Relaxed structures from a DFT study of these cases:
- the reaction [C5H7O2]* + Mo(C6H6)2 → [C5H7O2]Mo(C6H6)* + C6H6 at a full inhibitor layer of acetylacetone (enol) (bound by Hacac + NH2* → C5H7O2* + NH3; 3.4 per nm²) on amorphous Si3N4 with 4.3 NH2 and 4.3 NH per nm²
- the reaction [C5H7O2]* + Mo(C6H6)2 → [C5H7O2]Mo(C6H6)* + C6H6 at a full inhibitor layer of acetylacetone (enol) (bound by Hacac + NH2* → C5H7O2* + NH3; 3.4 per nm²), less one molecule per cell, on amorphous Si3N4 with 4.3 NH2 and 4.3 NH per nm²
- the reaction Mo(C6H6)2 → Mo(C6H6)* + C6H6 at a full inhibitor layer of acetylacetone (enol) (bound by Hacac + NH2* → C5H7O2* + NH3; 3.4 per nm²), less one molecule per cell, on amorphous Si3N4 with 4.3 NH2 and 4.3 NH per nm²

They can include metastable forms and reference structures, such as a clean host or a free molecule. Learned potentials proposed many of the starting structures, and made any amorphous part.

A slab (C32H60MoN42O8Si31), relaxed in r2SCAN+rVV10 with the first 39 atoms held:
174
Lattice="10.7284 0 0 0.5929 10.8538 0 0 0 30" pbc="T T F"
H 2.188 4.547 6
H 5.754 2.33 6.18
H 10.494 4.261 6.169
H 3.997 7.335 6.398
H 6.981 8.052 6.417
H 3.483 2.948 6.589
H 6.258 10.457 6.727
H 5.228 4.859 6.786
Si 1.007 4.577 6.898
H 1.956 8.568 7.009
H 10.335 1.802 7.178
N 3.734 6.919 7.282
Si 5.192 1.868 7.478
N 3.711 2.662 7.536
N 8.811 6.255 7.483
H 2.967 10.382 7.474
N 5.474 0.144 7.553
H 8.732 0.884 7.606
H 11.187 8.916 7.608
N 0.959 6.191 7.706
Si 7.428 7.49 7.714
N 8.138 0.096 7.828
Si 4.791 5.75 7.882
Si 2.231 7.385 7.867
N 10.335 8.554 8.019
N 1.193 3.546 8.275
Si 10.277 6.88 8.401
N 3.258 10.443 8.433
Si 10.619 2.415 8.501
N 6.178 6.616 8.522
Si 6.697 0.455 8.707
N 6.376 2.136 8.839
Si 2.889 3.427 8.774
Si 9.291 9.658 8.783
Si 8.696 4.95 8.914
N 7.897 8.588 8.904
N 9.094 3.269 8.985
N 3.942 4.813 9.137
N 2.371 7.853 9.543
Si 2.268 0.799 9.611
N 0.549 1.145 9.553
Si 3.49 9.26 9.63
Si 7.493 3.03 9.849
N 9.801 5.964 9.783
N 7.273 4.741 9.891
N 3.066 2.276 10.01
N 4.991 8.633 10.004
Si 6.645 8.92 10.039
Si 6.425 6.2 10.216
N 7.11 10.532 10.338
N 9.652 10.554 10.304
Si 3.93 5.088 10.829
N 3.448 10.566 10.788
Si 10.539 0.282 10.891
Si 1.979 7.077 11.114
N 7.039 7.588 11.1
N 5.01 6.288 11.238
N 2.328 5.348 11.375
Si 10.044 5.755 11.442
N 7.77 2.478 11.487
Si 8.436 10.347 11.496
Si 3.662 2.448 11.628
N 4.67 3.78 11.597
Si 4.719 7.955 11.62
N 0.991 9.688 11.569
N 0.392 7.061 11.743
N 10.532 4.119 11.805
N 3.051 8.016 12.121
N 4.762 1.26 12.185
Si 4.416 10.691 12.229
N 10.516 1.374 12.27
Si 9.441 2.782 12.311
N 8.988 8.868 12.318
Si 1.42 4.247 12.415
Si 10.663 8.594 12.392
Si 6.455 1.739 12.55
H 5.019 4.072 12.498
N 8.721 6.024 12.493
Si 7.957 7.526 12.51
N 2.246 2.728 12.629
N 5.308 9.27 12.597
Si 2.164 9.382 12.818
N 7.397 0.372 12.89
Si 1.309 1.378 13.221
H 8.65 5.345 13.248
H 6.595 5.047 13.348
N 2.974 10.838 13.27
H 5.346 9.078 13.611
H 3.374 6.073 13.693
H 7.88 10.66 13.72
N 0.872 8.854 13.833
N 9.048 3.274 13.899
O 6.175 2.508 13.97
O 1.117 4.792 13.993
H 4.961 4.975 14.01
O 7.142 7.675 13.965
C 6.017 4.877 14.26
H 8.485 2.677 14.486
H 9.831 3.611 14.452
H 9.651 7.175 14.548
H 9.704 0.069 14.588
C 2.98 6.152 14.703
H 0.901 8.309 14.68
O 0.842 1.569 14.797
C 6.297 3.546 14.824
H 2.526 7.144 14.753
C 1.956 5.116 15.005
H 6.237 5.658 14.983
C 7.659 7.707 15.206
H 3.502 0.773 15.349
O 4.853 8.787 15.293
H 3.788 6.142 15.43
C 9.027 7.152 15.439
C 9.275 0.033 15.584
H 9.003 10.226 15.602
H 6.077 0.68 15.67
H 8.959 6.1 15.748
H 8.972 1.05 15.844
H 3.094 2.424 15.83
C 1.471 1.023 15.873
C 2.91 1.37 16.047
C 6.675 3.382 16.112
H 9.523 7.709 16.236
C 1.877 4.64 16.281
C 6.934 8.158 16.264
C 5.558 8.611 16.292
C 10.855 10.401 16.6
C 0.841 0.177 16.72
C 6.36 0.892 16.703
H 6.884 4.304 16.658
C 7.038 2.212 16.837
H 2.764 4.91 16.85
O 10.409 3.981 16.994
H 6.984 0.092 17.096
H 3.239 1.134 17.057
C 0.94 3.954 17.123
H 7.445 8.138 17.22
H 5.437 0.9 17.293
O 10.572 9.459 17.344
H 3.984 9.255 17.589
H 2.015 10.672 17.561
C 4.988 8.845 17.666
O 7.906 2.37 17.774
H 9.083 6.896 18.177
H 4.954 7.901 18.22
H 2.551 3.053 18.251
H 5.634 9.505 18.252
C 1.515 3.363 18.381
H 6.741 5.987 18.4
Mo 8.915 3.943 18.515
H 0.909 2.514 18.703
C 8.872 6.103 18.88
C 7.546 5.569 18.992
H 8.405 0.291 19.242
H 1.482 4.109 19.179
H 10.923 5.976 19.549
C 9.917 5.605 19.703
H 9.234 8.746 19.785
C 8.218 10.633 19.793
H 6.396 1.529 19.94
C 7.292 4.537 19.939
H 6.315 4.067 19.956
C 8.346 9.283 20.097
C 6.487 0.477 20.187
C 9.697 4.459 20.508
C 8.371 3.929 20.635
C 7.338 8.627 20.797
C 6.072 10.677 20.889
H 7.443 7.574 21.031
H 10.511 3.997 21.052
H 4.594 0.365 21.203
H 8.204 3.043 21.234
C 6.203 9.325 21.195
H 5.419 8.817 21.745

A slab (C26H54MoN42O8Si31), relaxed in r2SCAN+rVV10 with the first 39 atoms held:
162
Lattice="10.7284 0 0 0.5929 10.8538 0 0 0 30" pbc="T T F"
H 2.188 4.547 6
H 5.754 2.33 6.18
H 10.494 4.261 6.169
H 3.997 7.335 6.398
H 6.981 8.052 6.417
H 3.483 2.948 6.589
H 6.258 10.457 6.727
H 5.228 4.859 6.786
Si 1.007 4.577 6.898
H 1.956 8.568 7.009
H 10.335 1.802 7.178
N 3.734 6.919 7.282
Si 5.192 1.868 7.478
N 3.711 2.662 7.536
N 8.811 6.255 7.483
H 2.967 10.382 7.474
N 5.474 0.144 7.553
H 8.732 0.884 7.606
H 11.187 8.916 7.608
N 0.959 6.191 7.706
Si 7.428 7.49 7.714
N 8.138 0.096 7.828
Si 4.791 5.75 7.882
Si 2.231 7.385 7.867
N 10.335 8.554 8.019
N 1.193 3.546 8.275
Si 10.277 6.88 8.401
N 3.258 10.443 8.433
Si 10.619 2.415 8.501
N 6.178 6.616 8.522
Si 6.697 0.455 8.707
N 6.376 2.136 8.839
Si 2.889 3.427 8.774
Si 9.291 9.658 8.783
Si 8.696 4.95 8.914
N 7.897 8.588 8.904
N 9.094 3.269 8.985
N 3.942 4.813 9.137
N 2.371 7.853 9.543
Si 2.269 0.8 9.61
N 0.548 1.145 9.555
Si 3.49 9.261 9.63
N 9.801 5.964 9.784
Si 7.492 3.03 9.852
N 7.273 4.741 9.891
N 3.069 2.275 10.009
N 4.99 8.632 10
Si 6.644 8.92 10.038
Si 6.425 6.199 10.215
N 7.11 10.531 10.338
N 9.653 10.548 10.306
Si 3.931 5.091 10.828
N 3.45 10.569 10.788
Si 10.539 0.28 10.893
Si 1.978 7.079 11.114
N 7.042 7.587 11.095
N 5.011 6.29 11.24
N 2.33 5.351 11.374
Si 10.043 5.754 11.443
N 7.768 2.481 11.495
Si 8.436 10.337 11.495
Si 3.668 2.451 11.625
N 4.675 3.783 11.593
Si 4.717 7.958 11.617
N 0.99 9.686 11.573
N 0.39 7.06 11.745
N 10.533 4.12 11.807
N 3.05 8.02 12.12
N 4.766 1.265 12.192
Si 4.417 10.694 12.228
N 10.518 1.374 12.271
Si 9.444 2.784 12.315
N 8.985 8.86 12.325
Si 1.423 4.251 12.415
Si 10.662 8.591 12.398
H 5.025 4.079 12.493
N 8.716 6.018 12.494
Si 7.952 7.519 12.509
Si 6.462 1.731 12.562
N 2.25 2.733 12.622
N 5.313 9.274 12.587
Si 2.163 9.383 12.823
N 7.404 0.362 12.889
Si 1.314 1.385 13.216
H 8.635 5.332 13.242
N 2.975 10.841 13.27
H 6.514 5.02 13.397
H 5.343 9.079 13.601
H 3.385 6.1 13.687
H 7.902 10.656 13.723
N 0.871 8.853 13.837
N 9.055 3.272 13.905
O 6.212 2.456 14.014
O 1.124 4.802 13.988
O 7.117 7.653 13.956
H 4.892 4.849 14.084
C 5.957 4.814 14.316
H 9.837 3.623 14.449
H 8.51 2.663 14.499
H 9.705 0.111 14.604
H 9.595 7.108 14.576
C 2.979 6.183 14.692
H 2.521 7.173 14.735
H 0.89 8.32 14.693
O 0.867 1.597 14.794
C 6.304 3.494 14.871
C 1.959 5.143 14.998
H 6.146 5.606 15.037
C 7.601 7.663 15.208
O 4.794 8.753 15.238
H 3.565 0.909 15.291
H 3.781 6.179 15.425
C 8.973 7.131 15.468
C 9.338 0.031 15.624
H 9.066 10.224 15.659
H 6.201 0.58 15.777
H 3.09 2.524 15.824
H 8.912 6.098 15.839
H 9.058 1.036 15.947
C 1.53 1.056 15.853
C 2.956 1.459 16.014
C 6.692 3.345 16.159
H 9.472 7.73 16.233
C 1.877 4.687 16.281
C 6.832 8.069 16.257
C 5.451 8.5 16.252
C 10.981 10.343 16.545
C 0.944 0.165 16.681
H 6.869 4.277 16.7
C 6.438 0.855 16.807
H 2.764 4.965 16.847
C 7.088 2.195 16.903
H 3.31 1.213 17.013
O 10.411 4.052 17.025
C 0.945 4.01 17.135
H 7.307 8.003 17.228
O 10.774 9.321 17.199
H 7.068 0.093 17.262
H 5.488 0.878 17.352
H 3.737 8.83 17.485
H 2.143 10.649 17.499
C 4.799 8.629 17.606
O 7.956 2.388 17.831
H 4.947 7.725 18.201
H 5.267 9.444 18.166
H 2.576 3.157 18.272
H 9.04 6.972 18.269
C 1.524 3.413 18.386
Mo 8.93 3.998 18.548
H 6.714 5.994 18.471
H 0.955 2.524 18.669
C 8.843 6.159 18.955
C 7.53 5.593 19.06
H 1.431 4.131 19.204
H 10.901 6.054 19.606
C 9.902 5.661 19.758
H 6.337 4.039 19.991
C 7.3 4.536 19.984
C 9.709 4.498 20.544
C 8.394 3.941 20.667
H 10.532 4.046 21.082
H 8.248 3.042 21.25

A slab (C20H48N42O8Si31), relaxed in r2SCAN+rVV10 with the first 39 atoms held:
149
Lattice="10.7284 0 0 0.5929 10.8538 0 0 0 27.5" pbc="T T F"
H 2.188 4.547 6
H 5.754 2.33 6.18
H 10.494 4.261 6.169
H 3.997 7.335 6.398
H 6.981 8.052 6.417
H 3.483 2.948 6.589
H 6.258 10.457 6.727
H 5.228 4.859 6.786
Si 1.007 4.577 6.898
H 1.956 8.568 7.009
H 10.335 1.802 7.178
N 3.734 6.919 7.282
Si 5.192 1.868 7.478
N 3.711 2.662 7.536
N 8.811 6.255 7.483
H 2.967 10.382 7.474
N 5.474 0.144 7.553
H 8.732 0.884 7.605
H 11.187 8.916 7.608
N 0.959 6.191 7.706
Si 7.428 7.49 7.714
N 8.138 0.096 7.828
Si 4.791 5.75 7.882
Si 2.231 7.385 7.867
N 10.335 8.554 8.019
N 1.193 3.546 8.275
Si 10.277 6.88 8.401
N 3.258 10.443 8.433
Si 10.619 2.415 8.501
N 6.178 6.616 8.522
Si 6.697 0.455 8.707
N 6.376 2.136 8.839
Si 2.889 3.427 8.774
Si 9.291 9.658 8.783
Si 8.696 4.95 8.914
N 7.897 8.588 8.904
N 9.094 3.269 8.985
N 3.942 4.813 9.137
N 2.371 7.853 9.543
Si 2.266 0.798 9.612
N 0.545 1.133 9.55
Si 3.489 9.264 9.635
Si 7.496 3.025 9.838
N 9.793 5.968 9.787
N 7.276 4.738 9.897
N 3.07 2.273 10.004
N 4.988 8.638 10.016
Si 6.647 8.919 10.044
Si 6.427 6.2 10.216
N 7.116 10.531 10.348
N 9.661 10.514 10.313
Si 3.93 5.1 10.824
N 3.432 10.57 10.802
Si 10.546 0.252 10.89
Si 1.963 7.078 11.111
N 7.054 7.584 11.088
N 5.015 6.293 11.245
N 2.312 5.344 11.323
N 7.775 2.435 11.448
Si 10.023 5.754 11.45
Si 8.444 10.346 11.512
Si 3.668 2.453 11.617
N 4.657 3.796 11.598
Si 4.704 7.956 11.632
N 0.982 9.677 11.626
N 11.105 7.055 11.745
N 10.509 4.108 11.778
N 3.04 7.992 12.143
N 4.758 1.271 12.195
N 10.51 1.356 12.246
Si 9.436 2.757 12.281
Si 1.413 4.228 12.336
Si 4.399 10.702 12.253
Si 10.654 8.571 12.435
N 8.97 8.863 12.369
Si 6.456 1.722 12.526
H 5.09 4.065 12.471
N 8.724 6.032 12.536
Si 7.929 7.519 12.521
N 2.228 2.712 12.593
N 5.298 9.282 12.596
N 7.431 0.394 12.915
Si 2.16 9.354 12.87
Si 1.283 1.372 13.203
H 8.534 5.295 13.211
N 2.961 10.836 13.304
H 5.319 9.084 13.599
O 6.221 2.857 13.732
H 7.754 10.659 13.694
H 3.629 6.025 13.775
N 9.051 3.187 13.876
O 1.156 4.855 13.887
O 6.986 7.593 13.908
N 0.877 8.788 13.884
H 3.743 4.298 14.191
H 9.749 3.696 14.417
H 6.235 5.214 14.448
H 8.658 2.469 14.469
C 3.427 5.282 14.55
H 0.995 8.115 14.631
O 0.778 1.62 14.764
H 9.509 0.099 14.882
C 1.977 5.225 14.863
O 5.623 0.274 15.014
C 6.368 3.16 15.013
O 4.393 8.155 15.027
H 9.292 8.553 14.99
H 9.271 6.794 15.07
H 3.444 1.736 15.163
C 7.355 7.721 15.19
C 6.625 4.606 15.263
H 7.705 4.772 15.332
H 4.002 5.539 15.433
C 8.812 7.699 15.474
C 1.489 1.263 15.862
C 9.329 0.173 15.956
C 5.884 0.906 16.04
C 2.796 1.952 16.017
C 6.28 2.291 16.059
H 2.631 3.032 16.052
O 9.996 4.773 16.061
C 1.517 5.529 16.109
C 5.005 8 16.084
H 9.195 1.232 16.188
H 6.184 4.928 16.204
C 6.441 7.856 16.188
H 9.027 10.467 16.218
H 9.019 7.766 16.539
C 10.91 5.359 16.642
C 1.029 0.355 16.747
C 11.092 10.472 16.726
H 2.26 5.908 16.799
H 3.299 1.642 16.931
H 6.444 2.739 17.031
H 6.852 7.865 17.19
H 3.219 8.291 17.245
C 5.73 0.234 17.386
C 4.238 7.933 17.387
O 10.975 9.446 17.393
H 5.359 10.58 17.409
H 7.092 10.318 17.491
H 1.688 0.095 17.568
H 4.208 6.892 17.728
C 10.692 5.947 18.015
H 10.892 7.023 17.998
H 5.808 0.926 18.223
H 4.734 8.496 18.179
H 9.671 5.763 18.343
H 0.662 5.504 18.73

A slab (C32H60MoN42O8Si31), relaxed in r2SCAN+rVV10 with the first 39 atoms held:
174
Lattice="10.7284 0 0 0.5929 10.8538 0 0 0 30" pbc="T T F"
H 2.188 4.547 6
H 5.754 2.33 6.18
H 10.494 4.261 6.169
H 3.997 7.335 6.398
H 6.981 8.052 6.417
H 3.483 2.948 6.589
H 6.258 10.457 6.727
H 5.228 4.859 6.786
Si 1.007 4.577 6.898
H 1.956 8.568 7.009
H 10.335 1.802 7.178
N 3.734 6.919 7.282
Si 5.192 1.868 7.478
N 3.711 2.662 7.536
N 8.811 6.255 7.483
H 2.967 10.382 7.474
N 5.474 0.144 7.553
H 8.732 0.884 7.606
H 11.187 8.916 7.608
N 0.959 6.191 7.706
Si 7.428 7.49 7.714
N 8.138 0.096 7.828
Si 4.791 5.75 7.882
Si 2.231 7.385 7.867
N 10.335 8.554 8.019
N 1.193 3.546 8.275
Si 10.277 6.88 8.401
N 3.258 10.443 8.433
Si 10.619 2.415 8.501
N 6.178 6.616 8.522
Si 6.697 0.455 8.707
N 6.376 2.136 8.839
Si 2.889 3.427 8.774
Si 9.291 9.658 8.783
Si 8.696 4.95 8.914
N 7.897 8.588 8.904
N 9.094 3.269 8.985
N 3.942 4.813 9.137
N 2.371 7.853 9.543
N 0.546 1.132 9.546
Si 2.266 0.798 9.613
Si 3.489 9.265 9.637
Si 7.496 3.024 9.835
N 9.791 5.971 9.786
N 7.276 4.738 9.899
N 3.066 2.275 10.007
N 4.989 8.64 10.019
Si 6.648 8.92 10.045
Si 6.428 6.2 10.217
N 7.118 10.531 10.347
N 9.664 10.51 10.31
Si 3.93 5.099 10.824
N 3.433 10.571 10.806
Si 10.544 0.256 10.888
Si 1.967 7.077 11.109
N 7.048 7.587 11.098
N 5.015 6.291 11.245
N 2.314 5.344 11.326
N 7.775 2.422 11.439
Si 10.025 5.756 11.447
Si 8.448 10.344 11.509
Si 3.665 2.453 11.622
N 4.656 3.794 11.597
Si 4.71 7.955 11.633
N 0.981 9.684 11.633
N 11.108 7.056 11.74
N 10.512 4.107 11.761
N 3.043 7.992 12.143
N 4.756 1.27 12.195
N 10.504 1.362 12.237
Si 9.431 2.761 12.272
Si 1.408 4.226 12.331
Si 4.397 10.702 12.261
Si 10.657 8.57 12.433
N 8.976 8.863 12.365
Si 6.456 1.714 12.515
H 5.12 4.06 12.453
N 8.731 6.035 12.538
Si 7.938 7.52 12.526
N 2.227 2.712 12.602
N 5.296 9.28 12.604
N 7.427 0.387 12.912
Si 2.16 9.355 12.869
Si 1.275 1.371 13.208
H 8.532 5.281 13.193
N 2.957 10.835 13.313
H 5.327 9.085 13.608
O 6.269 2.872 13.701
H 7.739 10.647 13.683
N 9.033 3.265 13.845
H 3.517 6.204 13.823
O 1.131 4.852 13.883
O 7.024 7.607 13.936
N 0.885 8.768 13.886
H 3.747 4.461 14.052
H 9.752 3.754 14.374
H 6.125 5.25 14.44
H 8.576 2.619 14.471
C 3.384 5.377 14.525
H 1.019 8.044 14.58
O 0.67 1.634 14.71
C 1.95 5.212 14.866
O 5.581 0.28 14.959
C 6.253 3.188 14.987
H 9.367 6.874 15.026
H 9.322 8.64 15.042
H 8.807 0.775 15.09
O 4.459 8.18 15.093
C 6.54 4.628 15.233
H 7.626 4.774 15.235
C 7.416 7.733 15.209
H 2.991 2.856 15.41
H 3.973 5.579 15.413
C 8.878 7.741 15.478
H 3.15 1.133 15.676
H 10.571 10.536 15.768
C 1.181 1.841 15.945
C 9.186 0.382 16.038
C 5.705 0.933 15.998
C 2.647 2.033 16.042
C 6.03 2.339 16.03
O 9.93 4.829 16.042
C 1.509 5.406 16.141
C 5.085 8.017 16.141
H 6.165 4.95 16.202
C 6.519 7.857 16.227
H 9.078 7.741 16.548
H 8.963 10.699 16.528
C 10.92 5.174 16.691
H 2.271 5.706 16.847
C 9.696 1.432 16.97
C 0.318 1.866 16.999
H 6.019 2.816 17.012
H 2.952 2.228 17.07
H 6.949 7.863 17.222
C 5.462 0.263 17.33
H 3.376 8.477 17.348
H 5.027 10.747 17.35
H 6.708 10.246 17.411
C 4.33 7.963 17.452
H 4.127 6.916 17.7
O 8.881 1.857 17.889
H 0.686 2.252 17.946
H 5.637 0.926 18.177
C 10.786 5.406 18.175
H 10.478 6.442 18.349
H 4.905 8.377 18.282
H 5.542 5.201 18.407
H 9.999 4.759 18.574
Mo 7.732 3.151 18.745
H 0.991 5.246 18.716
H 10.903 10.397 18.882
C 6.117 4.652 19.143
H 8.476 10.775 19.061
H 4.766 2.948 19.163
H 7.739 6.102 19.191
C 10.296 9.721 19.474
C 5.687 3.361 19.555
C 7.366 5.165 19.584
C 8.922 9.927 19.567
H 1.226 8.497 20.082
C 10.884 8.658 20.15
C 8.14 9.067 20.33
C 6.5 2.584 20.438
H 7.07 9.23 20.405
C 8.175 4.401 20.478
H 6.198 1.58 20.712
H 9.148 4.773 20.775
C 7.739 3.112 20.912
C 10.102 7.802 20.92
C 8.729 8.006 21.01
H 8.39 2.497 21.521
H 10.563 6.979 21.453
H 8.12 7.335 21.604

A slab (C26H54MoN42O8Si31), relaxed in r2SCAN+rVV10 with the first 39 atoms held:
162
Lattice="10.7284 0 0 0.5929 10.8538 0 0 0 30" pbc="T T F"
H 2.188 4.547 6
H 5.754 2.33 6.18
H 10.494 4.261 6.169
H 3.997 7.335 6.398
H 6.981 8.052 6.417
H 3.483 2.948 6.589
H 6.258 10.457 6.727
H 5.228 4.859 6.786
Si 1.007 4.577 6.898
H 1.956 8.568 7.009
H 10.335 1.802 7.178
N 3.734 6.919 7.282
Si 5.192 1.868 7.478
N 3.711 2.662 7.536
N 8.811 6.255 7.483
H 2.967 10.382 7.474
N 5.474 0.144 7.553
H 8.732 0.884 7.606
H 11.187 8.916 7.608
N 0.959 6.191 7.706
Si 7.428 7.49 7.714
N 8.138 0.096 7.828
Si 4.791 5.75 7.882
Si 2.231 7.385 7.867
N 10.335 8.554 8.019
N 1.193 3.546 8.275
Si 10.277 6.88 8.401
N 3.258 10.443 8.433
Si 10.619 2.415 8.501
N 6.178 6.616 8.522
Si 6.697 0.455 8.707
N 6.376 2.136 8.839
Si 2.889 3.427 8.774
Si 9.291 9.658 8.783
Si 8.696 4.95 8.914
N 7.897 8.588 8.904
N 9.094 3.269 8.985
N 3.942 4.813 9.137
N 2.371 7.853 9.543
N 0.545 1.132 9.548
Si 2.265 0.798 9.613
Si 3.489 9.265 9.636
Si 7.497 3.024 9.836
N 9.792 5.97 9.786
N 7.276 4.738 9.899
N 3.067 2.274 10.006
N 4.988 8.64 10.018
Si 6.647 8.921 10.044
Si 6.427 6.2 10.216
N 7.118 10.531 10.348
N 9.663 10.51 10.311
Si 3.93 5.099 10.825
N 3.432 10.57 10.805
Si 10.544 0.257 10.89
Si 1.966 7.077 11.109
N 7.048 7.586 11.095
N 5.015 6.291 11.245
N 2.313 5.343 11.327
N 7.776 2.423 11.44
Si 10.025 5.755 11.447
Si 8.448 10.344 11.511
Si 3.666 2.452 11.621
N 4.656 3.792 11.595
Si 4.71 7.956 11.632
N 0.98 9.684 11.634
N 11.108 7.056 11.741
N 10.512 4.106 11.761
N 3.042 7.992 12.143
N 4.756 1.269 12.196
N 10.504 1.361 12.241
Si 9.432 2.761 12.274
Si 1.409 4.224 12.331
Si 4.396 10.702 12.26
Si 10.657 8.57 12.434
N 8.975 8.861 12.366
Si 6.456 1.713 12.515
H 5.124 4.057 12.45
N 8.731 6.034 12.537
Si 7.937 7.518 12.522
N 2.227 2.711 12.6
N 5.297 9.281 12.601
N 7.428 0.387 12.914
Si 2.159 9.354 12.87
Si 1.275 1.371 13.21
H 8.526 5.276 13.186
N 2.957 10.834 13.312
H 5.329 9.085 13.605
O 6.261 2.869 13.699
H 7.743 10.648 13.688
N 9.035 3.267 13.848
H 3.517 6.213 13.808
O 1.133 4.846 13.886
O 7.017 7.604 13.928
N 0.884 8.767 13.888
H 3.751 4.468 14.026
H 9.761 3.745 14.378
H 6.134 5.245 14.425
H 8.577 2.62 14.471
C 3.39 5.381 14.507
H 1.02 8.041 14.58
O 0.682 1.635 14.719
C 1.959 5.212 14.86
O 5.612 0.266 14.998
C 6.268 3.188 14.986
H 9.357 6.859 14.997
O 4.449 8.186 15.076
H 9.31 8.623 15.084
H 8.728 0.848 15.249
C 6.546 4.629 15.226
H 7.63 4.782 15.238
C 7.402 7.71 15.204
H 3.031 2.845 15.346
H 3.986 5.578 15.391
C 8.864 7.706 15.48
H 3.198 1.125 15.618
H 10.568 10.612 15.788
C 1.233 1.84 15.938
C 5.782 0.928 16.024
C 2.703 2.027 15.992
C 6.083 2.339 16.034
C 9.202 0.439 16.147
O 9.957 4.801 16.099
C 1.53 5.417 16.136
C 5.068 8.017 16.126
H 6.16 4.954 16.189
C 6.499 7.828 16.216
H 9.057 7.658 16.55
C 10.951 5.191 16.712
H 9.032 10.734 16.695
H 2.299 5.733 16.83
C 0.414 1.873 17.022
H 3.035 2.23 17.009
H 6.12 2.815 17.016
C 9.779 1.475 17.056
H 6.92 7.811 17.214
H 3.344 8.467 17.314
H 6.644 10.131 17.345
C 5.621 0.276 17.377
C 4.314 7.988 17.437
H 4.551 0.165 17.579
H 4.152 6.946 17.733
O 9.025 1.919 18.009
H 0.829 2.247 17.955
H 6.075 0.859 18.18
C 10.861 5.48 18.191
H 4.873 8.457 18.248
H 5.638 5.222 18.381
H 10.946 6.559 18.362
H 9.905 5.125 18.58
H 0.953 5.008 18.736
Mo 7.872 3.236 18.822
H 4.907 2.948 19.128
C 6.203 4.696 19.141
H 7.764 6.206 19.243
C 5.797 3.398 19.552
C 7.415 5.256 19.629
C 6.596 2.66 20.48
C 8.216 4.526 20.555
H 6.315 1.651 20.752
H 9.161 4.933 20.894
C 7.801 3.232 20.99
H 8.444 2.649 21.637
